Relaxed surfaces of Th5BSb4 (I4/m)

Miller indices refer to the conventional cell with roughly a = 9.8 Å, c = 6.2 Å. A slab's termination, or an adsorbate's site, needn't be the most stable one. Unless it was free, the lattice is the bulk crystal's, which may come from another functional.

A (310) slab (4 B, 16 Sb and 20 Th atoms), relaxed in r2SCAN+rVV10 with the first 20 atoms held:
40
Lattice="6.2453 0 0 3.1226 15.5175 0 0 0 25.6227" pbc="T T F"
Th 6.245 6.253 10.913
Sb 3.123 12.382 11.122
Th 3.123 2.757 11.213
Sb 6.245 9.448 11.227
Th 0 0 11.26
B 3.123 0 11.26
Sb 3.123 6.07 11.292
Th 6.245 12.76 11.306
Sb 6.245 3.136 11.397
Th 3.123 9.264 11.606
Th 3.123 0.046 14.017
Sb 6.245 6.175 14.226
Sb 3.123 3.241 14.331
Th 3.123 12.068 14.317
Th 3.123 6.553 14.41
B 3.123 9.31 14.363
Th 6.245 9.31 14.363
Sb 3.123 15.38 14.395
Sb 6.245 12.446 14.5
Th 6.245 3.057 14.709
Sb 3.123 3.105 7.847
Sb 3.123 9.303 7.928
Sb 6.245 0.133 7.974
Sb 6.245 12.311 7.973
Th 3.123 12.48 8.137
Th 6.245 8.886 8.192
Th 6.245 3.472 8.283
Th 3.123 6.2 8.28
B 6.245 6.207 8.404
Th 6.245 15.503 8.634
Th 3.123 9.325 16.989
B 6.245 3.104 17.218
Th 3.123 3.11 17.343
Th 6.245 5.839 17.339
Th 6.245 0.424 17.43
Th 6.245 12.348 17.485
Sb 6.245 9.177 17.649
Sb 3.123 12.517 17.65
Sb 3.123 0.007 17.695
Sb 3.123 6.206 17.776

A (001) slab (4 B, 16 Sb and 20 Th atoms), relaxed in r2SCAN+rVV10 with the first 20 atoms held:
40
Lattice="9.8141 0 0 0 9.8141 0 0 0 24.9879" pbc="T T F"
B 0 0 10.933
Th 7.213 0.916 10.933
Sb 4.046 1.889 10.933
Th 0.916 2.601 10.933
Sb 7.925 4.046 10.933
Th 4.907 4.907 10.933
Sb 1.889 5.769 10.933
Th 8.898 7.213 10.933
Sb 5.769 7.925 10.933
Th 2.601 8.898 10.933
Th 0 0 14.055
Sb 6.796 0.862 14.055
Th 3.991 2.306 14.055
Sb 0.862 3.018 14.055
Th 7.508 3.991 14.055
B 4.907 4.907 14.055
Th 2.306 5.823 14.055
Sb 8.953 6.796 14.055
Th 5.823 7.508 14.055
Sb 3.018 8.953 14.055
Sb 6.807 0.883 7.624
Sb 0.883 3.007 7.624
Sb 8.931 6.807 7.624
Sb 3.007 8.931 7.624
Th 3.977 2.29 7.939
Th 7.524 3.977 7.939
Th 2.29 5.837 7.939
Th 5.837 7.524 7.939
B 4.907 4.907 8.181
Th 0 0 8.277
Th 4.907 4.907 16.711
B 0 0 16.807
Th 7.197 0.93 17.049
Th 0.93 2.617 17.049
Th 8.884 7.197 17.049
Th 2.617 8.884 17.049
Sb 4.024 1.9 17.364
Sb 7.914 4.024 17.364
Sb 1.9 5.79 17.364
Sb 5.79 7.914 17.364

A (110) slab (2 B, 8 Sb and 10 Th atoms), relaxed in r2SCAN+rVV10 with the first 8 atoms held:
20
Lattice="6.2453 0 0 3.1226 6.9396 0 0 0 28.0466" pbc="T T F"
Th 3.123 2.487 11.745
Sb 6.245 2.743 12.079
Th 6.245 5.748 13.041
Sb 3.123 5.415 13.297
Sb 3.123 1.525 14.75
Th 6.245 1.192 15.006
Sb 6.245 4.196 15.968
Th 3.123 4.453 16.302
Sb 6.245 1.54 7.715
Th 3.123 1.247 8.252
Sb 3.123 4.227 8.929
Th 6.245 4.35 9.424
Th 0 0 10.502
B 6.245 6.894 10.521
Th 3.123 0 17.544
B 6.245 0.046 17.526
Th 6.245 2.59 18.622
Sb 3.123 2.713 19.117
Th 3.123 5.693 19.795
Sb 6.245 5.4 20.332

A (112) slab (4 B, 16 Sb and 20 Th atoms), relaxed in r2SCAN+rVV10 with the first 16 atoms held:
40
Lattice="7.6098 0 0 0 13.8793 0 0 0 27.6066" pbc="T T F"
Sb 6.219 2.743 11.754
Th 6.523 9.427 11.891
Th 0 0 12.38
B 0 6.94 12.38
Th 1.087 4.453 12.868
Sb 1.391 11.136 13.005
Th 2.268 8.131 13.4
Sb 2.502 1.525 13.505
Sb 3.827 5.415 14.101
Th 4.06 12.688 14.207
Sb 4.938 9.683 14.601
Th 5.242 2.487 14.738
B 6.328 0 15.227
Th 6.328 6.94 15.227
Th 7.415 11.392 15.716
Sb 0.109 4.196 15.853
Sb 5.242 1.235 7.801
Th 6.849 12.653 8.709
Sb 0.004 9.624 8.792
Th 0.229 2.269 9.186
B 1.18 13.861 9.928
Sb 2.672 4.221 9.96
Th 1.135 6.973 10.044
Th 2.346 11.307 10.156
Th 3.614 1.2 10.495
Sb 3.816 8.413 10.518
Sb 5.109 12.322 11.222
Th 5.265 5.756 11.415
Th 1.064 1.184 16.192
Sb 1.22 8.497 16.385
Th 2.714 5.74 17.112
Sb 2.513 12.406 17.088
Th 3.983 9.512 17.451
Sb 3.657 2.719 17.647
Th 5.194 13.846 17.563
B 5.148 6.958 17.678
Th 6.099 4.67 18.421
Sb 6.324 11.195 18.815
Th 7.089 8.166 18.898
Sb 1.087 5.705 19.806

A (130) slab (4 B, 16 Sb and 20 Th atoms), relaxed in r2SCAN+rVV10 with the first 17 atoms held:
40
Lattice="6.2453 0 0 3.1226 15.5175 0 0 0 29.2933" pbc="T T F"
Sb 6.245 1.772 12.173
Th 3.123 6.207 12.685
B 6.245 6.207 12.685
Sb 6.245 10.642 13.198
Th 3.123 10.722 13.611
Sb 6.245 15.005 14.017
Th 3.123 14.592 14.097
Th 6.245 4.029 14.377
Sb 3.123 3.616 14.457
Th 6.245 7.899 14.863
Sb 3.123 7.979 15.276
B 3.123 12.414 15.789
Th 6.245 12.414 15.789
Sb 6.245 1.332 16.301
Th 3.123 1.412 16.714
Sb 6.245 5.695 17.12
Th 3.123 5.282 17.201
Sb 6.245 2.481 7.746
Th 3.123 2.039 8.177
Th 6.245 0.059 9.71
B 3.123 0.173 9.909
Sb 3.123 4.514 9.995
Th 6.245 4.44 10.558
Sb 3.123 8.765 10.81
Th 6.245 8.31 11.176
Sb 3.123 12.885 11.232
Th 6.245 13.447 11.343
Th 3.123 1.78 11.872
Th 3.123 10.192 17.397
Sb 6.245 9.928 17.703
Th 3.123 14.221 17.94
Sb 6.245 14.094 18.441
B 3.123 3.114 18.898
Th 6.245 3.07 18.96
Th 6.245 7.42 19.564
Sb 3.123 7.663 19.612
Th 3.123 0.958 20.358
Sb 6.245 0.438 20.731
Th 3.123 4.786 20.865
Sb 6.245 4.97 21.544

A (100) slab (3 B, 12 Sb and 15 Th atoms), relaxed in r2SCAN+rVV10 with the first 10 atoms held:
30
Lattice="6.2453 0 0 0 9.8141 0 0 0 29.3685" pbc="T T F"
Th 3.123 2.601 12.717
Sb 0 3.018 12.772
Th 0 0 13.633
B 3.123 0 13.633
Sb 0 6.796 14.495
Th 3.123 7.213 14.549
Sb 3.123 4.046 15.522
Th 0 3.991 15.939
Th 3.123 0.916 16.234
Sb 0 0.862 16.651
Sb 3.123 7.76 7.623
Th 0 7.218 7.968
Th 3.123 4.934 8.92
B 0 4.965 9.1
Sb 3.123 1.889 9.423
Th 0 2.404 9.719
Sb 0 8.991 10.521
Th 3.123 8.929 10.948
Th 0 5.874 11.463
Sb 3.123 5.799 11.796
Sb 3.123 7.874 17.574
Th 0 7.512 17.661
B 0 4.865 18.562
Th 3.123 4.868 18.592
Th 0 2.29 19.358
Sb 3.123 1.893 19.549
Th 3.123 8.725 20.471
Sb 0 8.997 20.67
Th 0 5.871 20.956
Sb 3.123 5.805 21.659

A (120) slab (5 B, 20 Sb and 25 Th atoms), relaxed in r2SCAN+rVV10 with the first 27 atoms held:
50
Lattice="6.2453 0 0 0 21.945 0 0 0 28.8328" pbc="T T F"
B 0 6.584 12.125
Th 3.123 6.584 12.125
Sb 0 19.631 12.051
Sb 0 2.12 12.245
Sb 0 15.481 12.199
Th 3.123 15.084 12.337
Th 3.123 11.184 12.402
Th 0 8.566 14.042
Th 0 4.667 14.108
Sb 3.123 4.269 14.245
Sb 3.123 17.63 14.2
Th 0 13.167 14.319
B 3.123 13.167 14.319
Sb 3.123 0.12 14.394
Sb 3.123 8.704 14.439
Th 0 21.667 14.531
Th 0 17.768 14.597
Th 3.123 15.15 16.236
Th 3.123 11.25 16.302
Sb 0 2.269 16.394
Sb 0 10.853 16.44
B 0 19.751 16.514
Th 3.123 19.751 16.514
Sb 0 6.703 16.588
Sb 0 15.287 16.634
Th 3.123 6.306 16.726
Th 3.123 2.406 16.792
Sb 0 2.176 7.76
Th 3.123 1.823 8.259
Sb 3.123 4.543 9.695
Sb 3.123 8.939 9.957
Th 0 0.07 10.06
B 3.123 0.211 10.238
Th 0 4.522 10.26
Th 0 8.496 10.351
Th 3.123 2.095 11.944
Sb 0 11.121 11.928
Th 3.123 20.154 11.975
Th 0 17.848 18.298
Th 0 21.852 18.382
B 3.123 4.399 18.712
Sb 3.123 17.389 18.68
Th 0 4.367 18.778
Th 0 8.752 18.763
Sb 3.123 9.021 18.797
Sb 3.123 21.778 18.904
Th 3.123 6.337 20.419
Th 3.123 2.463 20.46
Sb 0 2.013 20.906
Sb 0 6.609 21.072

A (150) slab (6 B, 24 Sb and 30 Th atoms), relaxed in r2SCAN+rVV10 with the first 30 atoms held:
60
Lattice="6.2453 0 0 3.1226 25.0212 0 0 0 29.4711" pbc="T T F"
Sb 6.245 1.437 12.038
Sb 6.245 19.735 12.23
Sb 3.123 12.607 12.608
Th 6.245 13.027 12.58
Th 3.123 19.763 12.65
Th 3.123 5.774 13.096
B 6.245 5.774 13.096
Th 6.245 16.806 13.543
Th 3.123 23.543 13.613
Sb 6.245 23.963 13.584
Sb 3.123 16.834 13.962
Sb 6.245 10.111 14.155
Sb 3.123 2.983 14.533
Th 6.245 3.403 14.505
Th 3.123 10.14 14.575
B 3.123 21.172 15.021
Th 6.245 21.172 15.021
Th 6.245 7.182 15.467
Th 3.123 13.919 15.537
Sb 6.245 14.339 15.509
Sb 3.123 7.211 15.887
Sb 6.245 0.488 16.08
Th 3.123 18.801 16.429
Th 3.123 0.516 16.499
Sb 6.245 18.381 16.458
B 3.123 11.548 16.946
Th 6.245 11.548 16.946
Sb 6.245 4.715 17.434
Th 3.123 22.58 17.392
Th 3.123 4.296 17.462
Sb 6.245 2.678 7.733
Th 3.123 2.19 8.108
Th 6.245 0.033 9.386
Sb 3.123 17.974 9.531
B 3.123 0.121 9.593
Th 6.245 17.542 9.972
Sb 3.123 4.423 10.216
Sb 3.123 22.18 10.549
Th 6.245 22.746 10.734
Th 6.245 4.279 10.759
Th 3.123 15.421 11.309
B 6.245 15.442 11.425
Sb 3.123 8.528 11.529
Th 3.123 1.48 11.737
Th 6.245 8.048 11.856
Sb 6.245 22.484 17.875
Th 6.245 15.737 18.143
Th 3.123 9.163 18.248
Sb 3.123 16.002 18.238
Sb 6.245 8.844 18.532
B 3.123 1.919 18.879
Th 6.245 1.877 18.936
Th 3.123 12.985 19.106
Sb 6.245 13.059 19.799
Th 6.245 6.129 20.071
Sb 3.123 6.364 20.144
Th 6.245 24.624 20.065
Sb 3.123 24.061 20.357
Th 3.123 3.354 21.031
Sb 6.245 3.451 21.73

A (213) slab (6 B, 24 Sb and 30 Th atoms), relaxed in r2SCAN+rVV10 with the first 22 atoms held:
60
Lattice="7.6098 0 0 1.2814 21.0128 0 0 0 26.6713" pbc="T T F"
Sb 5.108 12.393 11.338
Th 6.523 9.406 11.572
B 7.61 6.876 11.719
Th 1.087 4.345 11.867
Sb 2.502 1.358 12.101
Sb 6.219 16.554 12.411
Th 5.342 19.585 12.428
Th 7.61 13.751 12.66
Th 2.268 7.918 12.892
Sb 1.391 10.948 12.908
Sb 3.827 5.131 13.219
Th 5.242 2.144 13.453
B 7.61 20.627 13.6
Th 8.696 18.096 13.748
Sb 2.502 15.11 13.982
Sb 4.938 9.293 14.292
Th 4.06 12.323 14.308
Th 6.328 6.49 14.541
Th 0.987 0.656 14.773
Sb 7.719 3.687 14.789
Sb 3.827 18.882 15.099
Th 5.242 15.896 15.334
Th 0.464 2.26 8.031
Sb 5.057 15.825 8.187
Th 3.728 18.917 8.355
Sb 7.583 10.104 8.533
B 1.601 0.277 8.709
Sb 2.601 4.423 8.883
Th 6.739 13.143 8.865
Sb 6.555 19.642 9.203
Th 3.736 1.418 9.37
Th 1.123 7.278 9.406
Th 7.707 16.606 9.802
Sb 3.81 8.604 10.06
Th 2.305 11.564 10.097
B 1.114 14.071 10.178
Sb 6.316 2.848 10.482
Th 5.244 5.841 10.603
Th 3.518 15.127 10.958
Sb 2.663 18.146 11.046
Th 8.856 20.95 10.952
B 6.353 13.366 15.55
Th 7.465 10.791 15.678
Sb 1.226 7.809 15.917
Th 6.569 20.315 15.981
Sb 3.693 1.981 16.333
Th 2.8 5.001 16.293
Th 1.095 14.416 16.582
Sb 7.524 17.371 16.82
B 5.108 6.279 16.954
Th 3.992 8.683 17.098
Sb 2.523 11.634 17.137
Th 6.324 3.349 17.438
Th 5.156 13.009 17.816
Th 2.441 18.61 17.755
Sb 7.598 0.46 17.889
Sb 3.641 15.768 18.182
Th 7.045 7.134 18.348
Sb 6.333 10.194 18.669
Sb 1.123 4.649 18.928

A (123) slab (6 B, 24 Sb and 30 Th atoms), relaxed in r2SCAN+rVV10 with the first 25 atoms held:
60
Lattice="7.6098 0 0 -1.2814 21.0128 0 0 0 28.8499" pbc="T T F"
Th 1.087 4.478 12.425
Th 0 0 12.544
Th 2.268 8.195 12.453
Th 4.06 12.818 12.635
Th 5.242 16.535 12.663
Sb 4.938 9.895 13.433
Sb 2.502 1.664 13.453
Sb 3.827 5.598 13.516
B 6.328 14.137 13.484
Sb 0.109 18.379 13.536
Th -0.195 11.739 14.306
Th 0.987 15.456 14.334
Th 6.328 7.262 14.425
Th 5.242 2.784 14.544
Th 2.779 20.08 14.516
Sb 1.221 8.925 15.334
Sb 3.656 17.156 15.314
B 6.328 0.386 15.365
Sb 0.109 4.628 15.417
Sb 2.545 12.859 15.397
Th 0.987 1.705 16.215
Th 6.134 19.001 16.187
Th 5.047 14.523 16.306
Th 2.779 6.329 16.397
Th 3.96 10.045 16.425
Sb 5.222 0.603 7.843
Th 0.22 1.807 9.063
Th 5.556 19.298 9.076
Th 1.133 6.554 9.447
Sb 3.818 8.098 9.547
Sb 2.657 3.877 9.564
Sb 6.331 16.313 9.56
B -0.108 20.667 10.112
Th 3.598 0.934 10.517
Th 1.061 18.152 10.691
Th 5.263 5.571 10.795
Th 6.51 9.135 10.918
Th -0.139 13.856 11.163
Sb 2.545 15.334 11.444
Sb 6.212 2.644 11.529
Sb 1.373 11.11 11.453
Sb 3.819 19.321 11.609
B -0.064 6.886 11.694
B 5.238 7.623 16.872
Sb -0.067 16.222 17.243
Sb 3.647 3.398 17.37
Sb 6.404 11.862 17.365
Sb 1.219 20.206 17.404
Th 5.181 0.673 17.685
Th 6.085 5.448 17.907
Th -0.154 8.972 18.053
Th 2.69 17.381 18.152
Th 1.403 13.566 18.332
B 3.855 14.915 18.719
Sb 1.132 6.38 19.11
Sb 2.482 10.647 19.163
Sb 5.033 19.228 19.28
Th 4.737 12.755 19.82
Th 5.797 16.241 19.777
Sb -0.206 13.914 21

A (111) slab (5 B, 20 Sb and 25 Th atoms), relaxed in r2SCAN+rVV10 with the first 18 atoms held:
50
Lattice="11.6327 0 0 -3.3529 11.1391 0 0 0 28.2318" pbc="T T F"
Sb 5.733 11.132 12.281
Th 1.945 5.716 12.452
Th 9.183 7.368 12.592
Sb 5.09 1.445 12.815
Sb 0.727 2.878 13.096
Th 4.913 8.094 13.319
Th 0.518 9.746 13.458
Sb 8.363 4.331 13.63
Th 0 0 14.116
B 4.14 5.57 14.116
Sb -0.083 6.808 14.602
Th 7.762 1.393 14.773
Th 3.367 3.045 14.913
Sb 7.553 8.261 15.136
Sb 3.19 9.694 15.417
Th -0.904 3.771 15.64
Th 6.334 5.423 15.78
Sb 2.546 0.007 15.951
Sb 4.217 0.394 8.338
Th 5.407 3.215 8.277
Sb -0.205 1.526 8.91
Th 8.179 5.232 8.955
Sb 3.215 4.419 9.876
Th -0.152 8.953 9.894
B 7.287 3.152 9.954
Sb -0.709 5.847 10.259
Th 6.67 0.574 10.394
Th 7.855 10.021 10.367
Sb 6.501 7.173 10.627
Th 2.385 1.441 10.873
Th 9.748 2.927 11.153
Sb 2.583 8.618 11.2
B -1.588 9.922 11.78
Th 5.693 4.393 11.945
Th 2.587 6.746 16.287
B 9.868 1.217 16.452
Sb 5.697 2.521 17.032
Th -1.468 8.212 17.079
Th 5.895 9.698 17.359
Sb 1.778 3.966 17.605
Th 1.61 10.565 17.838
Th 0.425 1.118 17.865
Sb 8.988 5.292 17.973
Th 8.432 2.186 18.338
B 0.993 7.987 18.277
Sb 5.064 6.72 18.356
Th 0.101 5.907 19.277
Sb 8.484 9.613 19.321
Sb 4.063 10.745 19.894
Th 2.873 7.925 19.954
